Relaxed structures from a DFT study of Hf on Al's site at the 1/2⟨110⟩ edge dislocation in Al (Fm-3m)

They can include metastable forms and reference structures, such as a clean host or a free molecule. Learned potentials proposed many of the starting structures, and made any amorphous part.

The defect in the dipole's cell (Al743Hf), relaxed in PBEsol with the first 502 atoms held:
744
Lattice="44.2214 0 0 0.0733 27.8419 2.4589 0 0 9.8355" pbc="T T T"
Al 5.705 1.381 0.748
Al 17.616 1.38 0.744
Al 8.663 1.494 0.717
Al 11.652 1.538 0.703
Al 14.649 1.497 0.713
Al 26.454 0.918 0.82
Al 23.516 1.069 0.798
Al 2.763 1.239 0.775
Al 20.571 1.227 0.774
Al 23.913 7.932 0.781
Al 21.132 8.079 0.795
Al 18.395 8.247 0.841
Al 4.997 8.258 0.827
Al 7.69 8.405 0.917
Al 15.707 8.394 0.939
Al 10.361 8.413 1.019
Al 13.035 8.398 1.031
Al 7.086 3.719 1.524
Al 16.238 3.718 1.517
Al 10.112 3.793 1.476
Al 13.195 3.79 1.47
Al 25.085 3.265 1.61
Al 22.164 3.411 1.589
Al 4.118 3.578 1.564
Al 19.221 3.568 1.561
Al 25.406 10.202 1.598
Al 22.637 10.352 1.61
Al 3.505 10.539 1.625
Al 19.889 10.521 1.634
Al 28.343 17.11 1.567
Al 25.61 17.272 1.602
Al 22.864 17.443 1.628
Al 0.529 17.454 1.637
Al 3.306 17.599 1.646
Al 20.097 17.596 1.641
Al 6.101 17.719 1.649
Al 17.312 17.719 1.646
Al 8.904 17.8 1.65
Al 11.71 17.828 1.65
Al 14.514 17.8 1.649
Al 6.241 10.697 1.658
Al 17.155 10.689 1.668
Al 8.977 10.79 1.696
Al 11.7 10.8 1.716
Al 14.421 10.78 1.704
Al 11.655 6.036 2.095
Al 8.524 6.027 2.199
Al 14.783 6.018 2.173
Al 32.456 19.421 2.204
Al 35.13 19.397 2.23
Al 5.454 5.922 2.335
Al 17.883 5.912 2.322
Al 29.784 19.413 2.287
Al 37.802 19.424 2.337
Al 23.745 5.62 2.411
Al 20.845 5.761 2.386
Al 24.095 12.63 2.425
Al 21.346 12.799 2.448
Al 27.1 19.546 2.389
Al 40.5 19.578 2.42
Al 24.37 19.717 2.442
Al 1.468 26.739 2.443
Al 22.008 26.727 2.445
Al 4.394 26.88 2.424
Al 19.069 26.879 2.423
Al 7.321 27.003 2.404
Al 16.133 27.007 2.401
Al 4.802 12.976 2.467
Al 18.598 12.964 2.473
Al 7.563 13.094 2.491
Al 10.326 13.146 2.512
Al 13.083 13.143 2.515
Al 15.841 13.085 2.497
Al 43.249 19.729 2.456
Al 1.818 19.867 2.466
Al 21.592 19.866 2.459
Al 4.633 19.992 2.464
Al 18.784 19.995 2.46
Al 7.463 20.091 2.46
Al 10.297 20.148 2.455
Al 13.13 20.15 2.454
Al 15.961 20.096 2.456
Al 27.911 26.417 2.5
Al 24.955 26.569 2.469
Al 22.045 1.147 3.245
Al 4.233 1.311 3.221
Al 19.095 1.305 3.219
Al 7.181 1.444 3.191
Al 16.135 1.446 3.186
Al 10.153 1.526 3.166
Al 13.155 1.528 3.164
Al 22.517 8.003 3.244
Al 25.527 14.91 3.235
Al 24.986 0.992 3.268
Al 19.757 8.16 3.271
Al 6.349 8.34 3.325
Al 17.047 8.333 3.343
Al 22.78 15.08 3.26
Al 20.027 15.244 3.281
Al 3.373 15.255 3.282
Al 6.145 15.385 3.292
Al 17.263 15.379 3.293
Al 8.927 15.467 3.3
Al 11.709 15.494 3.305
Al 14.488 15.464 3.302
Al 26.151 21.96 3.344
Al 41.551 21.98 3.324
Al 0.233 22.114 3.297
Al 23.22 22.108 3.301
Al 3.112 22.243 3.283
Al 20.329 22.245 3.282
Al 5.983 22.359 3.272
Al 8.851 22.444 3.263
Al 14.583 22.448 3.261
Al 17.453 22.364 3.269
Al 11.717 22.477 3.258
Al 9.027 8.428 3.433
Al 38.572 21.845 3.403
Al 11.697 8.394 3.499
Al 14.37 8.41 3.452
Al 29.195 21.825 3.464
Al 32.335 21.783 3.596
Al 35.453 21.777 3.557
Al 11.652 3.796 3.923
Al 20.697 3.488 4.035
Al 17.735 3.647 4
Al 5.596 3.651 4.005
Al 8.59 3.769 3.958
Al 14.726 3.768 3.95
Al 29.711 17.058 4.007
Al 26.977 17.185 4.044
Al 23.627 3.337 4.059
Al 24.019 10.274 4.062
Al 21.261 10.434 4.079
Al 4.874 10.62 4.099
Al 18.521 10.609 4.109
Al 15.787 10.747 4.146
Al 7.609 10.757 4.136
Al 24.239 17.359 4.075
Al 43.371 17.377 4.088
Al 1.915 17.529 4.102
Al 21.483 17.522 4.095
Al 4.702 17.663 4.107
Al 18.706 17.662 4.103
Al 7.502 17.765 4.108
Al 10.307 17.821 4.109
Al 13.113 17.821 4.108
Al 15.914 17.766 4.107
Al 39.931 24.183 4.148
Al 24.828 24.307 4.126
Al 42.873 24.327 4.119
Al 1.567 24.467 4.101
Al 21.895 24.46 4.102
Al 4.472 24.598 4.084
Al 18.979 24.6 4.082
Al 7.372 24.71 4.068
Al 16.072 24.715 4.065
Al 10.271 24.779 4.057
Al 13.17 24.782 4.056
Al 10.341 10.801 4.169
Al 13.059 10.794 4.173
Al 30.812 24.04 4.214
Al 33.891 24.019 4.233
Al 27.795 24.149 4.164
Al 36.945 24.056 4.194
Al 10.096 6.039 4.586
Al 13.213 6.032 4.57
Al 6.968 5.985 4.738
Al 16.353 5.978 4.715
Al 31.12 19.407 4.694
Al 33.794 19.418 4.661
Al 36.464 19.389 4.739
Al 19.376 5.836 4.822
Al 3.973 5.853 4.828
Al 28.445 19.463 4.802
Al 39.144 19.496 4.844
Al 11.724 27.094 4.846
Al 25.187 5.554 4.878
Al 22.299 5.689 4.859
Al 25.473 12.552 4.875
Al 22.72 12.714 4.894
Al 3.424 12.899 4.914
Al 19.973 12.884 4.919
Al 6.181 13.042 4.938
Al 17.221 13.032 4.944
Al 25.742 19.634 4.881
Al 41.868 19.656 4.902
Al 0.419 19.799 4.922
Al 22.986 19.793 4.912
Al 3.223 19.931 4.925
Al 20.191 19.933 4.919
Al 6.047 20.046 4.921
Al 17.374 20.05 4.917
Al 8.88 20.126 4.916
Al 14.546 20.129 4.914
Al 11.713 20.156 4.913
Al 26.432 26.49 4.943
Al 23.481 26.648 4.915
Al 44.226 26.667 4.911
Al 2.931 26.811 4.892
Al 20.538 26.804 4.893
Al 5.857 26.946 4.872
Al 17.601 26.947 4.871
Al 8.787 27.05 4.854
Al 14.664 27.054 4.852
Al 8.945 13.128 4.961
Al 14.462 13.121 4.967
Al 11.705 13.151 4.976
Al 29.393 26.355 4.975
Al 8.663 1.494 5.635
Al 11.652 1.538 5.621
Al 14.649 1.497 5.631
Al 26.454 0.919 5.738
Al 23.516 1.069 5.716
Al 2.763 1.239 5.692
Al 20.571 1.227 5.692
Al 5.705 1.381 5.666
Al 17.616 1.38 5.662
Al 23.913 7.932 5.698
Al 21.132 8.079 5.712
Al 4.997 8.258 5.745
Al 26.903 14.833 5.681
Al 24.154 14.994 5.707
Al 1.99 15.178 5.734
Al 21.405 15.164 5.73
Al 4.758 15.325 5.746
Al 18.647 15.317 5.747
Al 1.674 22.179 5.749
Al 21.772 22.178 5.749
Al 4.548 22.304 5.736
Al 18.89 22.308 5.734
Al 7.418 22.407 5.726
Al 16.018 22.412 5.723
Al 10.284 22.468 5.719
Al 13.15 22.47 5.718
Al 18.395 8.247 5.759
Al 7.69 8.405 5.835
Al 7.536 15.433 5.756
Al 15.876 15.428 5.757
Al 10.318 15.488 5.762
Al 13.099 15.486 5.763
Al 27.652 21.885 5.85
Al 40.076 21.911 5.812
Al 24.678 22.036 5.776
Al 43.008 22.048 5.767
Al 10.361 8.413 5.937
Al 13.035 8.397 5.948
Al 15.707 8.394 5.856
Al 37.025 21.797 5.938
Al 30.769 21.792 6.005
Al 33.892 21.778 6.059
Al 7.086 3.719 6.442
Al 16.238 3.718 6.435
Al 10.112 3.792 6.393
Al 13.195 3.789 6.388
Al 25.085 3.265 6.528
Al 22.164 3.411 6.507
Al 4.118 3.578 6.481
Al 19.221 3.568 6.479
Al 25.406 10.202 6.516
Al 22.637 10.352 6.528
Al 3.505 10.539 6.543
Al 28.343 17.11 6.485
Al 25.61 17.272 6.52
Al 22.864 17.443 6.545
Al 20.435 24.532 6.55
Al 5.922 24.658 6.534
Al 17.525 24.662 6.532
Al 8.822 24.752 6.52
Al 11.72 24.79 6.514
Al 14.621 24.756 6.518
Al 19.889 10.521 6.552
Al 6.241 10.697 6.576
Al 17.155 10.689 6.586
Al 8.977 10.79 6.614
Al 11.7 10.8 6.634
Al 14.421 10.78 6.622
Al 0.529 17.454 6.555
Al 3.306 17.599 6.564
Al 20.097 17.596 6.559
Al 6.101 17.719 6.567
Al 17.312 17.719 6.564
Al 8.904 17.8 6.567
Al 11.71 17.828 6.567
Al 14.514 17.8 6.566
Al 29.296 24.082 6.648
Al 38.444 24.113 6.628
Al 26.307 24.227 6.601
Al 41.407 24.255 6.591
Al 0.112 24.398 6.568
Al 23.359 24.385 6.572
Al 3.02 24.534 6.551
Al 32.348 24.023 6.691
Al 35.428 24.026 6.677
Al 11.655 6.036 7.013
Al 8.525 6.027 7.116
Al 14.782 6.018 7.09
Al 32.456 19.421 7.122
Al 35.13 19.397 7.148
Al 17.883 5.912 7.24
Al 29.784 19.413 7.205
Al 23.745 5.62 7.328
Al 20.845 5.761 7.304
Al 5.454 5.922 7.253
Al 24.095 12.63 7.343
Al 37.801 19.424 7.254
Al 27.1 19.546 7.307
Al 40.499 19.578 7.338
Al 4.394 26.88 7.342
Al 19.069 26.879 7.341
Al 7.321 27.003 7.321
Al 16.133 27.007 7.319
Al 10.255 27.081 7.307
Al 13.195 27.084 7.307
Al 21.346 12.799 7.365
Al 4.802 12.976 7.385
Al 18.598 12.964 7.391
Al 7.563 13.094 7.408
Al 10.326 13.146 7.43
Al 13.083 13.143 7.433
Al 15.841 13.085 7.415
Al 24.37 19.717 7.36
Al 43.249 19.729 7.374
Al 1.818 19.867 7.383
Al 21.592 19.866 7.376
Al 4.633 19.992 7.382
Al 18.784 19.995 7.377
Al 7.463 20.091 7.377
Al 10.297 20.148 7.373
Al 13.13 20.15 7.372
Al 15.961 20.096 7.374
Al 27.911 26.417 7.418
Al 24.955 26.569 7.387
Al 1.468 26.739 7.361
Al 22.008 26.727 7.363
Al 4.233 1.311 8.139
Al 19.095 1.305 8.136
Al 7.181 1.444 8.108
Al 16.135 1.446 8.104
Al 10.153 1.526 8.083
Al 13.154 1.528 8.081
Al 24.986 0.992 8.185
Al 22.045 1.147 8.163
Al 22.518 8.003 8.161
Al 19.757 8.159 8.188
Al 6.349 8.34 8.242
Al 25.527 14.91 8.153
Al 22.78 15.08 8.178
Al 20.027 15.244 8.198
Al 3.373 15.255 8.199
Al 6.145 15.385 8.21
Al 17.263 15.379 8.211
Al 8.927 15.467 8.218
Al 11.709 15.494 8.223
Al 14.488 15.464 8.22
Al 41.551 21.98 8.242
Al 0.233 22.114 8.215
Al 23.22 22.108 8.219
Al 3.112 22.243 8.201
Al 20.329 22.245 8.2
Al 5.983 22.359 8.19
Al 8.851 22.444 8.18
Al 14.583 22.448 8.178
Al 17.453 22.364 8.187
Al 11.717 22.477 8.176
Al 17.047 8.334 8.26
Al 38.571 21.845 8.321
Al 26.151 21.96 8.262
Al 9.026 8.428 8.35
Al 11.697 8.394 8.416
Al 14.37 8.41 8.369
Al 29.195 21.825 8.382
Al 32.335 21.783 8.514
Al 35.454 21.777 8.475
Al 11.652 3.796 8.841
Al 17.735 3.647 8.917
Al 5.597 3.651 8.922
Al 8.59 3.769 8.875
Al 14.726 3.768 8.867
Al 29.711 17.058 8.924
Al 23.627 3.337 8.976
Al 20.697 3.488 8.953
Al 24.019 10.274 8.979
Al 21.261 10.434 8.996
Al 4.874 10.62 9.017
Al 18.522 10.609 9.026
Al 26.977 17.185 8.961
Al 24.239 17.359 8.993
Al 43.371 17.377 9.005
Al 1.915 17.529 9.019
Al 21.483 17.522 9.012
Al 4.702 17.663 9.024
Al 18.706 17.662 9.021
Al 7.502 17.765 9.025
Al 10.307 17.821 9.026
Al 13.113 17.821 9.025
Al 15.914 17.766 9.024
Al 24.828 24.307 9.044
Al 42.874 24.327 9.037
Al 1.567 24.467 9.018
Al 21.895 24.46 9.019
Al 4.472 24.598 9.001
Al 18.979 24.6 8.999
Al 7.372 24.71 8.985
Al 16.072 24.715 8.983
Al 10.271 24.779 8.975
Al 13.17 24.782 8.974
Al 15.787 10.747 9.063
Al 7.609 10.757 9.053
Al 10.341 10.801 9.086
Al 13.059 10.794 9.09
Al 30.812 24.04 9.132
Al 27.795 24.149 9.081
Al 36.945 24.057 9.111
Al 39.931 24.182 9.066
Al 33.891 24.019 9.151
Al 10.095 6.039 9.503
Al 13.213 6.032 9.488
Al 16.352 5.978 9.631
Al 31.12 19.407 9.612
Al 33.794 19.418 9.578
Al 19.376 5.836 9.739
Al 3.973 5.853 9.745
Al 6.968 5.985 9.654
Al 36.464 19.389 9.656
Al 28.445 19.463 9.719
Al 25.187 5.554 9.795
Al 22.299 5.689 9.777
Al 25.473 12.552 9.792
Al 22.72 12.714 9.812
Al 3.424 12.899 9.832
Al 19.973 12.884 9.837
Al 39.145 19.496 9.761
Al 25.742 19.634 9.798
Al 41.868 19.656 9.819
Al 0.419 19.799 9.839
Al 22.986 19.793 9.829
Al 3.223 19.932 9.842
Al 20.191 19.933 9.836
Al 6.047 20.046 9.838
Al 17.374 20.05 9.834
Al 8.88 20.126 9.833
Al 14.546 20.129 9.831
Al 11.713 20.156 9.83
Al 23.481 26.648 9.833
Al 44.226 26.667 9.828
Al 2.931 26.811 9.81
Al 20.538 26.804 9.81
Al 5.857 26.946 9.79
Al 17.601 26.948 9.788
Al 8.787 27.05 9.771
Al 11.724 27.094 9.764
Al 14.664 27.054 9.77
Al 6.181 13.042 9.855
Al 17.221 13.032 9.861
Al 8.945 13.128 9.878
Al 14.462 13.122 9.884
Al 11.705 13.151 9.893
Al 29.393 26.355 9.893
Al 26.432 26.49 9.86
Al 26.903 14.833 10.599
Al 24.154 14.994 10.624
Al 21.405 15.164 10.648
Al 7.418 22.407 10.643
Al 16.018 22.412 10.64
Al 10.284 22.468 10.636
Al 13.15 22.47 10.635
Al 1.99 15.178 10.651
Al 4.758 15.325 10.664
Al 18.647 15.317 10.664
Al 7.536 15.433 10.673
Al 15.876 15.428 10.674
Al 10.318 15.488 10.68
Al 13.099 15.486 10.681
Al 40.076 21.911 10.729
Al 24.677 22.036 10.693
Al 43.008 22.048 10.684
Al 1.674 22.179 10.666
Al 21.772 22.178 10.667
Al 4.548 22.304 10.654
Al 18.89 22.308 10.651
Al 27.652 21.885 10.767
Al 30.769 21.792 10.922
Al 37.025 21.797 10.855
Al 33.892 21.778 10.976
Al 17.525 24.662 11.449
Al 8.822 24.751 11.437
Al 11.72 24.79 11.431
Al 14.621 24.756 11.435
Al 38.444 24.113 11.545
Al 26.307 24.227 11.519
Al 41.407 24.255 11.508
Al 0.112 24.398 11.485
Al 23.359 24.385 11.489
Al 3.02 24.534 11.468
Al 20.435 24.532 11.468
Al 5.922 24.658 11.452
Al 32.348 24.023 11.608
Al 35.428 24.026 11.594
Al 29.296 24.082 11.565
Al 10.255 27.081 12.225
Al 13.195 27.084 12.224
Al 35.267 0.741 0.848
Al 29.389 0.794 0.842
Al 38.203 0.827 0.833
Al 41.133 0.949 0.814
Al 44.058 1.093 0.796
Al 29.547 7.711 0.786
Al 32.375 7.675 0.787
Al 35.199 7.671 0.767
Al 38.059 7.731 0.763
Al 26.723 7.805 0.78
Al 40.879 7.849 0.775
Al 43.69 7.966 0.775
Al 2.255 8.105 0.785
Al 32.327 0.724 0.853
Al 31.076 17.033 1.533
Al 33.796 17.018 1.522
Al 36.522 17.032 1.546
Al 33.791 3.022 1.643
Al 27.992 3.139 1.628
Al 30.896 3.051 1.639
Al 36.697 3.075 1.619
Al 39.606 3.167 1.62
Al 42.502 3.298 1.604
Al 1.191 3.436 1.587
Al 30.979 10.021 1.583
Al 33.778 10.003 1.585
Al 36.603 10.036 1.589
Al 28.191 10.085 1.592
Al 39.426 10.127 1.584
Al 42.21 10.245 1.588
Al 0.755 10.381 1.603
Al 39.257 17.139 1.585
Al 41.996 17.299 1.618
Al 32.361 5.339 2.448
Al 35.221 5.338 2.428
Al 29.494 5.394 2.437
Al 38.11 5.399 2.417
Al 26.624 5.492 2.426
Al 40.973 5.523 2.427
Al 43.846 5.653 2.409
Al 2.514 5.784 2.388
Al 32.392 12.338 2.387
Al 35.18 12.331 2.391
Al 29.621 12.382 2.397
Al 37.975 12.391 2.401
Al 26.853 12.483 2.409
Al 40.757 12.52 2.408
Al 43.516 12.662 2.424
Al 2.049 12.819 2.445
Al 30.88 26.307 2.529
Al 33.879 26.275 2.538
Al 36.865 26.329 2.522
Al 39.821 26.448 2.491
Al 42.762 26.592 2.462
Al 1.299 1.166 3.244
Al 30.954 7.681 3.244
Al 33.776 7.658 3.245
Hf 36.63 7.695 3.241
Al 28.13 7.753 3.241
Al 39.481 7.784 3.237
Al 25.314 7.866 3.239
Al 42.294 7.901 3.232
Al 0.87 8.035 3.237
Al 31.037 14.691 3.187
Al 33.796 14.665 3.184
Al 36.557 14.682 3.2
Al 28.279 14.769 3.21
Al 39.32 14.79 3.223
Al 42.078 14.94 3.246
Al 30.855 0.748 3.305
Al 33.798 0.724 3.308
Al 36.736 0.787 3.299
Al 27.921 0.851 3.289
Al 39.668 0.887 3.279
Al 42.597 1.02 3.262
Al 3.634 8.179 3.26
Al 0.612 15.099 3.266
Al 2.651 3.506 4.035
Al 29.589 10.041 4.047
Al 32.388 9.998 4.042
Al 40.805 10.173 4.043
Al 32.438 17.02 3.981
Al 35.157 17.015 3.989
Al 37.888 17.072 4.024
Al 32.332 3.019 4.106
Al 35.239 3.042 4.101
Al 29.441 3.085 4.095
Al 38.157 3.116 4.089
Al 26.539 3.199 4.079
Al 41.066 3.224 4.076
Al 43.96 3.362 4.057
Al 35.189 10.017 4.059
Al 26.796 10.139 4.054
Al 38.013 10.073 4.057
Al 43.589 10.305 4.055
Al 2.132 10.459 4.072
Al 40.624 17.216 4.062
Al 33.771 5.322 4.905
Al 28.058 5.439 4.891
Al 30.915 5.351 4.904
Al 36.664 5.363 4.894
Al 39.557 5.456 4.889
Al 42.42 5.579 4.879
Al 1.066 5.719 4.859
Al 31.015 12.347 4.854
Al 33.792 12.329 4.851
Al 28.238 12.423 4.862
Al 36.578 12.353 4.87
Al 39.362 12.451 4.865
Al 42.13 12.581 4.877
Al 0.671 12.737 4.893
Al 41.294 26.52 4.935
Al 32.377 26.281 4.996
Al 35.378 26.298 4.988
Al 38.344 26.389 4.963
Al 32.417 14.673 5.639
Al 35.176 14.673 5.646
Al 38.202 0.822 5.747
Al 41.137 0.946 5.732
Al 44.06 1.09 5.714
Al 29.547 7.712 5.701
Al 32.375 7.653 5.703
Al 35.199 7.672 5.718
Al 38.063 7.735 5.713
Al 26.723 7.806 5.7
Al 40.881 7.827 5.691
Al 43.691 7.967 5.691
Al 2.255 8.106 5.705
Al 29.658 14.721 5.656
Al 37.939 14.735 5.669
Al 40.7 14.859 5.691
Al 43.455 15.018 5.714
Al 32.324 0.72 5.77
Al 35.27 0.737 5.763
Al 29.386 0.791 5.76
Al 31.077 17.033 6.45
Al 33.796 17.018 6.439
Al 27.987 3.137 6.547
Al 36.697 3.058 6.543
Al 39.614 3.158 6.539
Al 42.516 3.29 6.529
Al 1.195 3.434 6.505
Al 30.998 10.006 6.503
Al 33.802 9.993 6.515
Al 36.603 10.038 6.54
Al 28.195 10.084 6.508
Al 39.399 10.114 6.513
Al 42.191 10.23 6.503
Al 0.749 10.38 6.519
Al 36.521 17.035 6.462
Al 39.257 17.137 6.501
Al 41.995 17.299 6.535
Al 30.883 3.042 6.565
Al 33.784 3.011 6.561
Al 35.219 5.335 7.333
Al 38.11 5.403 7.325
Al 26.622 5.492 7.343
Al 40.984 5.519 7.344
Al 43.847 5.651 7.328
Al 2.516 5.785 7.304
Al 32.401 12.331 7.306
Al 35.186 12.345 7.326
Al 29.623 12.379 7.313
Al 37.968 12.406 7.333
Al 26.853 12.482 7.327
Al 40.749 12.513 7.325
Al 43.515 12.659 7.34
Al 32.349 5.334 7.366
Al 29.492 5.392 7.358
Al 2.05 12.819 7.362
Al 30.878 26.306 7.446
Al 36.865 26.335 7.436
Al 39.821 26.449 7.407
Al 42.762 26.593 7.379
Al 33.881 26.277 7.454
Al 42.285 7.9 8.15
Al 31.036 14.692 8.103
Al 33.796 14.67 8.098
Al 36.556 14.701 8.119
Al 28.277 14.769 8.126
Al 39.32 14.793 8.138
Al 30.855 0.747 8.227
Al 33.798 0.718 8.229
Al 36.737 0.769 8.215
Al 27.92 0.851 8.209
Al 39.668 0.88 8.2
Al 42.597 1.018 8.183
Al 1.301 1.166 8.163
Al 30.963 7.681 8.163
Al 33.787 7.661 8.163
Al 36.63 7.695 8.158
Al 28.132 7.754 8.159
Al 39.472 7.783 8.153
Al 25.315 7.866 8.156
Al 0.868 8.034 8.155
Al 3.633 8.179 8.178
Al 42.08 14.941 8.16
Al 0.613 15.099 8.182
Al 32.439 17.022 8.899
Al 35.156 17.017 8.905
Al 37.89 17.073 8.941
Al 32.342 3.026 9.025
Al 35.246 3.03 9.001
Al 29.442 3.089 9.016
Al 38.15 3.106 8.988
Al 26.539 3.199 8.996
Al 41.055 3.228 8.994
Al 43.958 3.366 8.976
Al 2.652 3.507 8.953
Al 29.588 10.043 8.965
Al 32.382 10.001 8.96
Al 35.19 10.016 8.986
Al 26.795 10.139 8.972
Al 38.013 10.077 8.987
Al 40.814 10.178 8.96
Al 43.591 10.308 8.97
Al 2.133 10.459 8.99
Al 40.624 17.218 8.979
Al 33.803 5.335 9.81
Al 28.063 5.439 9.81
Al 30.938 5.365 9.825
Al 36.663 5.364 9.775
Al 39.527 5.465 9.793
Al 42.398 5.592 9.797
Al 1.062 5.719 9.777
Al 33.784 12.338 9.768
Al 28.233 12.426 9.779
Al 31.003 12.354 9.764
Al 36.578 12.374 9.783
Al 39.368 12.462 9.782
Al 42.141 12.591 9.788
Al 0.676 12.741 9.81
Al 32.376 26.28 9.913
Al 35.376 26.295 9.909
Al 38.346 26.384 9.882
Al 41.294 26.519 9.852
Al 29.656 14.723 10.573
Al 32.415 14.676 10.557
Al 35.175 14.679 10.568
Al 37.938 14.74 10.589
Al 40.702 14.865 10.609
Al 43.457 15.02 10.632
